Relaxed surfaces of Ti2CuSb3 (P-4m2)

Miller indices refer to the conventional cell with roughly a = 3.8 Å, c = 8.2 Å. A slab's termination, or an adsorbate's site, needn't be the most stable one. Unless it was free, the lattice is the bulk crystal's, which may come from another functional.

A (001) slab (2 Cu, 6 Sb and 4 Ti atoms), relaxed in PBEsol:
12
Lattice="3.7492 0 0 0 3.7492 0 0 0 28.9951" pbc="T T F"
Sb 0 1.875 7.507
Ti 1.875 0 8.271
Cu 0 0 10.322
Sb 1.875 1.875 10.445
Ti 0 1.875 12.555
Sb 1.875 0 13.476
Sb 0 1.875 15.519
Ti 1.875 0 16.44
Sb 1.875 1.875 18.55
Cu 0 0 18.673
Ti 0 1.875 20.724
Sb 1.875 0 21.488

A (111) slab (5 Cu, 15 Sb and 10 Ti atoms), relaxed in PBEsol:
30
Lattice="5.3021 0 0 2.6511 8.5864 0 0 0 25.984" pbc="T T F"
Sb 3.918 2.254 7.263
Ti 1.277 2.241 7.823
Cu 5.379 8.356 7.896
Sb 6.563 5.004 8.024
Sb 2.833 7.924 7.962
Ti 3.91 5.043 8.59
Ti 4.008 0.824 9.876
Sb 1.337 1.698 10.365
Cu 2.649 6.92 10.375
Sb 5.265 6.981 10.413
Sb 3.975 3.595 10.832
Ti 6.627 4.561 10.908
Ti 3.954 8.541 12.431
Sb 3.96 0.774 12.72
Sb 2.645 6.131 12.992
Cu 5.324 6.131 12.992
Sb 1.309 2.901 13.264
Ti 3.954 3.721 13.553
Ti 6.627 7.7 15.076
Sb 1.324 0.08 15.152
Sb 3.988 1.977 15.619
Cu 2.649 5.342 15.609
Sb 5.265 5.281 15.571
Ti 1.357 2.851 16.108
Ti 3.91 7.219 17.394
Sb 2.833 4.338 18.022
Sb 6.563 7.258 17.96
Cu 5.379 3.906 18.088
Ti 3.928 1.434 18.162
Sb 1.267 1.421 18.721

A (110) slab (10 Cu, 30 Sb and 20 Ti atoms), relaxed in PBEsol with the first 24 atoms held:
60
Lattice="5.3021 0 0 0 16.3339 0 0 0 26.6298" pbc="T T F"
Ti 3.977 2.144 11.327
Sb 1.326 3.064 11.327
Sb 3.977 5.103 11.327
Ti 1.326 6.023 11.327
Ti 3.977 10.311 11.327
Sb 1.326 11.231 11.327
Sb 3.977 13.27 11.327
Ti 1.326 14.19 11.327
Cu 0 0 12.652
Sb 2.651 0 12.652
Cu 0 8.167 12.652
Sb 2.651 8.167 12.652
Ti 1.326 2.144 13.978
Sb 3.977 3.064 13.978
Sb 1.326 5.103 13.978
Ti 3.977 6.023 13.978
Ti 1.326 10.311 13.978
Sb 3.977 11.231 13.978
Sb 1.326 13.27 13.978
Ti 3.977 14.19 13.978
Sb 0 0 15.303
Cu 2.651 0 15.303
Sb 0 8.167 15.303
Cu 2.651 8.167 15.303
Sb 2.786 8.218 7.378
Sb 2.516 16.277 7.376
Cu 5.119 0.326 7.499
Cu 0.185 7.834 7.499
Sb 4.039 2.784 8.446
Sb 1.262 5.375 8.447
Sb 4.072 11.044 8.532
Sb 1.227 13.453 8.532
Ti 1.391 2.162 8.792
Ti 3.911 6.002 8.785
Ti 1.421 10.281 8.776
Ti 3.879 14.219 8.776
Cu 2.649 0.039 9.956
Cu 2.651 8.126 9.956
Sb 0.002 8.172 10.084
Sb 5.297 16.327 10.088
Sb 1.294 11.241 16.471
Sb 3.968 13.184 16.454
Sb 1.425 3.076 16.611
Sb 3.923 5.143 16.587
Ti 3.942 10.318 16.642
Ti 4.052 2.12 16.735
Ti 1.295 6.038 16.651
Ti 1.301 14.13 16.656
Sb 2.846 16.087 17.901
Sb 2.563 8.269 17.962
Cu 0.001 8.691 18.173
Cu 0.225 15.958 18.429
Ti 5.176 4.073 18.668
Ti 1.482 10.947 19.039
Ti 3.969 13.499 19.027
Ti 2.135 2.151 19.149
Sb 2.383 4.944 19.305
Sb 4.142 10.721 19.633
Sb 1.299 13.721 19.627
Sb 4.803 1.658 19.847

A (313) slab (10 Cu, 30 Sb and 20 Ti atoms), relaxed in PBEsol with the first 22 atoms held:
60
Lattice="8.9864 0 0 -1.5642 11.7523 0 0 0 26.3839" pbc="T T F"
Ti 7.806 4.029 11.33
Sb 1.509 7.975 11.425
Sb -1.126 10.017 11.698
Ti 3.128 2.21 11.793
Sb 5.076 4.264 12.105
Cu 4.294 10.14 12.105
Ti 7.806 0.441 12.417
Sb 1.509 4.387 12.512
Sb 7.861 6.428 12.785
Ti 1.564 10.375 12.88
Sb 5.076 0.676 13.192
Cu 4.294 6.552 13.192
Ti 6.242 8.605 13.504
Sb 1.509 0.799 13.599
Sb 7.861 2.84 13.872
Ti 1.564 6.786 13.966
Cu 4.294 2.964 14.279
Sb 3.512 8.84 14.279
Ti 6.242 5.017 14.591
Sb -0.055 8.963 14.686
Sb 6.296 11.004 14.959
Ti 1.564 3.198 15.053
Sb 1.614 1.072 7.062
Cu 8.333 1.578 8.092
Ti 3.92 1.126 8.499
Sb 7.395 3.921 8.499
Sb 0.654 9.102 8.518
Ti 1.306 3.244 8.776
Sb 6.475 0.116 9.043
Sb 3.946 3.661 9.136
Ti -1.04 11.219 9.145
Sb 0.496 5.778 9.346
Cu 5.812 5.397 9.8
Ti 3.158 9.501 9.796
Cu 5.817 9.905 10.211
Ti 7.79 7.686 10.287
Sb 1.465 11.505 10.477
Cu 5.737 2.078 10.623
Ti 3.046 5.697 10.729
Sb 0.406 1.798 10.761
Sb 5.048 7.618 10.869
Sb 3.5 5.261 15.321
Cu 2.746 11.139 15.378
Ti 6.297 1.491 15.608
Sb -0.101 5.404 15.682
Sb 6.258 7.437 16.033
Ti 0.031 11.344 16.223
Sb 3.601 1.668 16.437
Cu 2.802 7.535 16.58
Ti 4.646 9.58 16.669
Sb 6.226 3.767 17.169
Ti 0.104 7.753 17.184
Sb 0.363 1.951 17.341
Cu 2.443 3.844 17.479
Sb 2.072 9.874 17.559
Ti 4.695 5.909 17.721
Sb 7.176 9.785 17.836
Ti -0.093 4.552 18.2
Sb 2.105 6.096 18.693
Sb 7.125 6.599 18.908

A (114) slab (7 Cu, 21 Sb and 14 Ti atoms), relaxed in PBEsol:
42
Lattice="5.3021 0 0 0 13.3847 0 0 0 27.6432" pbc="T T F"
Sb 1.326 2.616 7.547
Ti 4.013 2.473 8.271
Cu 0.22 4.819 8.905
Sb 2.904 4.991 8.983
Sb 3.965 13.322 9.027
Ti 1.317 0.61 9.676
Ti 4.162 7.205 10.111
Sb 1.465 7.903 10.135
Cu 2.627 2.924 10.578
Sb 5.292 2.872 10.734
Sb 1.226 11.4 10.753
Ti 3.866 11.844 11.316
Ti 1.317 5.292 11.407
Sb 3.846 9.167 12.091
Cu 5.272 0.682 12.153
Sb 2.601 0.815 12.258
Sb 3.957 5.69 12.269
Ti 1.187 9.68 12.869
Ti 3.954 3.08 13.21
Sb 1.3 3.742 13.849
Sb 1.3 7.007 13.795
Cu 2.501 12.067 13.822
Sb 5.16 12.067 13.822
Ti 3.954 7.669 14.433
Ti 1.187 1.069 14.774
Sb 3.957 5.059 15.374
Sb 2.601 9.934 15.385
Cu 5.272 10.067 15.491
Sb 3.846 1.582 15.552
Ti 1.317 5.457 16.236
Ti 3.866 12.289 16.327
Sb 5.292 7.877 16.909
Sb 1.226 12.733 16.891
Cu 2.627 7.825 17.065
Sb 1.465 2.846 17.509
Ti 4.162 3.544 17.532
Ti 1.317 10.139 17.967
Sb 3.965 10.812 18.617
Sb 2.904 5.758 18.66
Cu 0.22 5.93 18.738
Ti 4.013 8.276 19.372
Sb 1.326 8.133 20.096

A (210) slab (7 Cu, 21 Sb and 14 Ti atoms), relaxed in PBEsol with the first 18 atoms held:
42
Lattice="8.1669 0 0 0 8.3834 0 0 0 25.5984" pbc="T T F"
Ti 2.144 0 10.703
Sb 5.103 0 10.703
Sb 0 4.192 10.703
Sb 3.064 2.515 11.542
Ti 6.023 2.515 11.542
Cu 0 6.707 11.542
Sb 0 0.838 12.38
Ti 2.144 5.03 12.38
Sb 5.103 5.03 12.38
Cu 0 3.353 13.218
Sb 3.064 7.545 13.218
Ti 6.023 7.545 13.218
Ti 2.144 1.677 14.057
Sb 5.103 1.677 14.057
Sb 0 5.868 14.057
Cu 0 0 14.895
Sb 3.064 4.192 14.895
Ti 6.023 4.192 14.895
Sb 4.939 6.97 7.265
Sb 0.061 2.444 7.411
Ti 2.232 6.609 7.608
Sb 2.907 0.785 8.065
Cu 0.115 4.959 8.194
Ti 6.062 0.877 8.318
Sb 5.28 3.466 8.831
Sb 8.153 7.495 8.931
Ti 2.16 3.314 9.052
Cu 0.078 1.653 9.858
Ti 6.007 5.917 9.854
Sb 3.108 5.823 9.951
Sb 4.983 6.797 15.522
Ti 2.121 6.681 15.7
Sb 8.084 2.565 15.787
Ti 6.171 0.683 16.433
Sb 2.545 0.755 16.735
Cu 8.036 5.107 16.71
Ti 2.07 3.342 17.235
Cu 0.286 7.644 17.235
Ti 4.16 5.1 17.325
Sb 4.944 2.66 17.688
Sb 6.284 6.714 18.11
Sb 1.716 5.76 18.44

A (223) slab (9 Cu, 27 Sb and 18 Ti atoms), relaxed in PBEsol with the first 22 atoms held:
54
Lattice="5.3021 0 0 2.6511 18.1672 0 0 0 25.3222" pbc="T T F"
Ti 3.977 17.193 10.822
Sb 6.628 11.35 10.925
Sb 2.651 14.686 11.075
Cu 5.302 14.686 11.075
Sb 6.628 18.021 11.225
Ti 3.977 12.178 11.328
Ti 3.977 7.529 12.013
Sb 1.326 1.686 12.117
Sb 2.651 5.022 12.267
Cu 5.302 5.022 12.267
Sb 1.326 8.357 12.416
Ti 3.977 2.514 12.52
Ti 6.628 16.033 13.205
Sb 3.977 10.19 13.309
Cu 2.651 13.525 13.458
Sb 5.302 13.525 13.458
Sb 3.977 16.86 13.608
Ti 6.628 11.017 13.712
Ti 1.326 6.369 14.397
Sb 3.977 0.526 14.501
Cu 2.651 3.861 14.65
Sb 5.302 3.861 14.65
Sb 1.457 4.514 7.25
Cu 5.513 7.001 7.452
Sb 2.817 7.312 7.535
Sb 6.517 10.769 7.843
Ti 4.098 4.799 7.942
Sb 0.915 0.51 8.291
Ti 3.576 0.201 8.638
Sb 3.992 12.547 8.588
Sb 5.303 15.735 8.63
Cu 2.594 16.16 8.731
Ti 6.656 13.32 9
Ti 1.37 8.649 9.646
Sb 4.019 2.79 9.724
Cu 2.664 6.118 9.823
Sb 4.005 9.597 9.804
Sb 5.328 6.199 9.98
Ti 1.371 3.664 10.075
Sb 4.012 7.322 14.862
Cu 3.643 12.088 14.94
Ti 1.342 1.332 15.021
Ti 3.94 14.866 15.599
Ti 6.54 12.883 15.9
Ti 4.664 9.994 15.979
Sb 6.597 15.658 16.07
Sb 1.947 9.883 16.294
Ti 4.009 5.26 16.616
Ti 4.236 0.162 17.084
Sb 2.918 2.663 17.066
Cu 5.549 2.883 17.079
Sb 1.337 5.525 17.227
Sb 4.2 17.58 17.179
Sb 4.05 12.629 17.319

A (113) slab (6 Cu, 18 Sb and 12 Ti atoms), relaxed in PBEsol:
36
Lattice="5.3021 0 0 2.6511 11.3997 0 0 0 26.5725" pbc="T T F"
Sb 1.293 3.318 7.46
Ti 3.98 3.258 8.218
Cu 5.506 5.686 8.493
Sb 2.887 5.862 8.552
Sb 6.721 8.884 9.205
Sb 3.963 0.837 9.339
Ti 4.107 8.226 9.361
Ti 1.309 1.678 9.841
Cu 2.604 4.052 10.432
Sb 5.262 4.026 10.585
Ti 6.599 6.519 10.907
Sb 3.881 10.483 11.012
Sb 3.934 7.025 11.71
Ti 6.524 11.029 11.778
Cu 5.239 2.086 12.314
Sb 2.585 2.146 12.351
Ti 3.915 4.55 13.015
Sb 6.578 8.543 13.049
Sb 1.276 5.311 13.523
Ti 3.915 9.304 13.558
Sb 5.236 0.308 14.222
Cu 2.588 0.369 14.259
Ti 1.222 2.825 14.795
Sb 3.934 6.828 14.862
Sb 3.881 3.371 15.561
Ti 6.599 7.335 15.665
Sb 5.262 9.828 15.988
Cu 2.604 9.802 16.14
Ti 3.96 0.776 16.731
Sb 1.312 1.617 17.233
Ti 4.107 5.628 17.212
Sb 1.419 4.969 17.367
Sb 2.887 7.992 18.02
Cu 5.506 8.168 18.08
Ti 3.98 10.596 18.355
Sb 6.595 10.535 19.113

A (211) slab (7 Cu, 21 Sb and 14 Ti atoms), relaxed in PBEsol with the first 16 atoms held:
42
Lattice="8.3834 0 0 -3.3534 8.3373 0 0 0 26.402" pbc="T T F"
Ti -0.838 3.449 11.23
Ti 1.677 7.418 11.271
Cu 3.353 1.349 11.661
Sb 1.677 4.519 11.866
Sb 4.192 6.685 12.277
Sb 5.868 1.517 12.482
Ti 4.192 3.786 12.872
Ti -1.677 7.755 12.913
Cu 0 1.686 13.303
Sb -1.677 4.856 13.509
Sb 0.838 7.022 13.92
Sb 2.515 1.855 14.125
Ti 0.838 4.123 14.515
Ti 3.353 8.092 14.556
Cu 5.03 2.023 14.946
Sb 3.353 5.193 15.151
Sb -1.653 5.964 7.601
Sb 0.295 2.128 8.237
Ti 6.288 3.323 8.3
Cu 0.369 7.216 8.577
Sb 2.741 6.048 8.768
Sb 4.395 1.216 9.071
Ti 0.416 4.736 9.079
Ti 2.537 3.101 9.713
Ti 5.062 7.137 9.669
Cu 6.806 1.086 9.882
Sb 4.981 4.347 10.341
Sb -0.879 6.363 10.771
Sb 0.865 1.167 10.984
Sb -2.482 7.399 15.6
Sb -0.832 2.206 15.663
Ti 5.802 4.476 16.127
Ti 3.432 0.045 16.157
Cu 1.745 2.224 16.621
Sb -0.082 5.4 16.99
Sb 2.571 7.755 17.284
Sb 4.315 2.467 17.423
Ti -0.042 0.542 17.732
Ti 2.533 4.672 17.694
Cu 6.931 3.046 18.1
Sb 4.826 6.09 18.409
Sb 0.981 2.748 19.009

A (321) slab (10 Cu, 30 Sb and 20 Ti atoms), relaxed in PBEsol with the first 24 atoms held:
60
Lattice="9.7371 0 0 2.5192 11.4295 0 0 0 24.7701" pbc="T T F"
Ti 9.37 5.917 10.445
Ti 4.33 5.809 10.47
Sb 3.963 10.496 10.715
Sb 1.848 4.242 10.844
Sb 5.002 3.159 11.102
Cu 5.406 8.333 11.231
Ti 7.217 1.483 11.502
Ti 2.52 1.591 11.476
Sb 6.85 6.171 11.747
Sb 7.255 11.345 11.876
Sb 10.408 10.262 12.134
Cu 8.294 4.008 12.263
Ti 2.887 8.587 12.533
Ti 7.926 8.695 12.508
Sb 9.737 1.845 12.778
Sb 10.142 7.02 12.907
Sb 3.558 5.937 13.165
Cu 3.963 11.111 13.294
Ti 1.076 4.369 13.539
Ti 5.774 4.261 13.565
Sb 5.406 8.948 13.81
Sb 3.292 2.694 13.939
Sb 6.445 1.611 14.197
Cu 6.85 6.785 14.326
Sb 3.398 3.567 6.927
Sb 9.406 5.656 7.615
Sb 9.481 0.721 7.673
Cu 4.902 5.357 8.03
Cu 3.964 10.251 8.12
Sb 4.944 7.9 8.197
Ti 2.223 5.619 8.438
Ti 0.922 3.134 8.465
Sb 2.869 1.139 8.629
Ti 5.588 2.971 8.566
Sb 6.448 0.425 8.928
Ti 7.116 6.562 9.05
Sb 8.092 3.606 9.527
Ti 6.472 10.107 9.489
Ti 11.154 10.275 9.521
Sb 8.784 8.625 9.735
Sb 2.13 7.655 10.075
Cu 9.66 1.295 10.205
Ti 3.958 0.086 14.537
Ti 11.165 11.278 14.647
Sb 8.319 4.443 14.869
Sb 8.691 9.753 14.984
Sb 2.109 8.574 15.322
Ti 9.358 7.021 15.537
Ti 4.498 7.191 15.566
Cu 9.718 2.458 15.8
Sb 1.393 0.236 15.882
Sb 4.637 4.626 16.448
Sb 1.287 4.834 16.359
Ti 2.791 2.571 16.528
Ti 6.66 2.772 16.531
Cu 6.881 5.679 16.475
Cu 5.707 9.825 16.453
Sb 4.789 0.755 17.152
Sb 7.282 8.01 17.171
Sb 8.229 0.714 17.265

A (112) slab (5 Cu, 15 Sb and 10 Ti atoms), relaxed in PBEsol:
30
Lattice="5.3021 0 0 0 9.7371 0 0 0 24.7076" pbc="T T F"
Sb 1.352 4.046 7.396
Sb 2.875 6.881 7.845
Cu 0.212 6.636 7.887
Ti 4.031 4.298 8.026
Sb 1.441 0.312 8.175
Ti 4.133 9.302 8.221
Sb 3.855 2.066 9.528
Ti 1.203 2.856 10.013
Cu 2.537 5.362 9.99
Ti 1.291 7.927 10.103
Sb 5.22 5.418 10.253
Sb 3.924 8.639 10.776
Sb 1.244 0.627 11.786
Ti 3.885 1.459 12.223
Sb 2.554 3.963 12.354
Cu 5.228 3.963 12.354
Ti 3.885 6.467 12.485
Sb 1.244 7.299 12.922
Sb 3.924 9.024 13.931
Sb 5.22 2.507 14.454
Ti 1.291 9.736 14.605
Cu 2.537 2.564 14.718
Ti 1.203 5.07 14.694
Sb 3.855 5.86 15.18
Sb 1.441 7.613 16.532
Ti 4.133 8.361 16.486
Ti 4.031 3.628 16.681
Cu 0.212 1.289 16.82
Sb 2.875 1.045 16.862
Sb 1.352 3.879 17.312

A (115) slab (8 Cu, 24 Sb and 16 Ti atoms), relaxed in PBEsol with the first 22 atoms held:
48
Lattice="5.3021 0 0 2.6511 15.5693 0 0 0 28.2611" pbc="T T F"
Ti 1.326 4.28 11.784
Cu 2.651 15.339 12.045
Sb 5.302 15.339 12.045
Ti 3.977 10.829 12.306
Sb 3.977 4.763 12.567
Sb 3.977 8.089 12.913
Ti 3.977 2.023 13.174
Sb 2.651 13.082 13.435
Cu 5.302 13.082 13.435
Ti 6.628 8.572 13.696
Sb 1.326 2.506 13.958
Sb 1.326 5.832 14.303
Ti 3.977 15.335 14.565
Cu 2.651 10.825 14.826
Sb 5.302 10.825 14.826
Ti 3.977 6.315 15.087
Sb 3.977 0.249 15.349
Sb 3.977 3.575 15.694
Ti 6.628 13.078 15.956
Sb 2.651 8.568 16.217
Cu 5.302 8.568 16.217
Ti 1.326 4.058 16.477
Sb 1.358 2.082 7.598
Ti 4.038 1.866 8.29
Sb 6.664 14.819 8.783
Cu 5.543 4.13 9.173
Sb 2.913 4.339 9.262
Ti 4.005 15.422 9.509
Sb 3.984 12.739 10.312
Cu 2.652 2.083 10.597
Ti 4.161 6.453 10.557
Sb 5.323 2.011 10.755
Sb 1.474 7.11 10.797
Ti 6.629 13.052 10.904
Sb 6.633 10.335 11.613
Sb 3.981 13.572 16.648
Ti 3.978 10.855 17.357
Sb 1.474 1.228 17.465
Sb 5.323 6.327 17.506
Ti 4.161 1.885 17.704
Cu 2.652 6.255 17.664
Sb 6.636 11.168 17.949
Ti 6.656 8.485 18.752
Sb 2.913 3.999 18.999
Cu 5.543 4.208 19.088
Sb 4.013 9.088 19.478
Ti 4.038 6.472 19.971
Sb 1.358 6.256 20.663
